Relaxed crystal structures

Ta3SeI4Br3 (P3m1), relaxed in r2SCAN+rVV10:
{"group": "P3m1", "cell": {"a": 7.434, "c": 6.634}, "sites": [["Ta", "3d", 0.1293, 0.8707, 0], ["Se", "1a", 0, 0, 0.2865], ["I", "1b", "1/3", "2/3", 0.7729], ["I", "3d", 0.5026, 0.4974, 0.2337], ["Br", "3d", 0.8353, 0.1647, 0.7469]]}

TaOI2F (Immm), relaxed in r2SCAN+rVV10:
{"group": "Immm", "cell": {"a": 3.853, "b": 4.05, "c": 16.966}, "sites": [["Ta", "2a", 0, 0, 0], ["O", "2b", 0.5, 0, 0], ["F", "2d", 0, 0.5, 0], ["I", "4i", 0, 0, 0.159]]}

TaOIBr (C2/m), relaxed in r2SCAN+rVV10:
{"group": "C2/m", "cell": {"a": 14.515, "b": 3.852, "c": 7.27, "beta": 104.53}, "sites": [["Ta", "4i", 0.0001, 0, 0.2043], ["O", "4i", 0.0004, 0.5, 0.2119], ["Br", "4i", 0.1506, 0, 0.0749], ["I", "4i", 0.1359, 0, 0.5685]]}

Ta2O3I4 (C2/m), relaxed in r2SCAN+rVV10:
{"group": "C2/m", "cell": {"a": 17.97, "b": 3.837, "c": 7.326, "beta": 103.08}, "sites": [["Ta", "4i", 0.0492, 0, 0.7562], ["O", "4i", 0.0494, 0.5, 0.7841], ["O", "2c", 0, 0, 0.5], ["I", "4i", 0.1009, 0, 0.1698], ["I", "4i", 0.1942, 0, 0.7225]]}

TaOIBr (C2/m), relaxed in r2SCAN+rVV10:
{"group": "C2/m", "cell": {"a": 15.359, "b": 3.849, "c": 7.133, "beta": 107.61}, "sites": [["Ta", "4i", -0.0004, 0, 0.2133], ["O", "4i", -0.0006, 0.5, 0.2232], ["I", "4i", 0.1578, 0, 0.1046], ["Br", "4i", 0.1192, 0, 0.5768]]}

TaSeI (P63mc), relaxed in r2SCAN+rVV10:
{"group": "P6_3mc", "cell": {"a": 3.521, "c": 13.597}, "sites": [["Ta", "2b", "1/3", "2/3", 0.25], ["Se", "2b", "1/3", "2/3", 0.6309], ["I", "2b", "1/3", "2/3", 0.8926]]}

TaOICl (C2/m), relaxed in r2SCAN+rVV10:
{"group": "C2/m", "cell": {"a": 15.34, "b": 3.845, "c": 6.907, "beta": 110.17}, "sites": [["Ta", "4i", -0.0003, 0, 0.2194], ["O", "4i", -0.0004, 0.5, 0.2305], ["I", "4i", 0.1609, 0, 0.1244], ["Cl", "4i", 0.1133, 0, 0.5863]]}
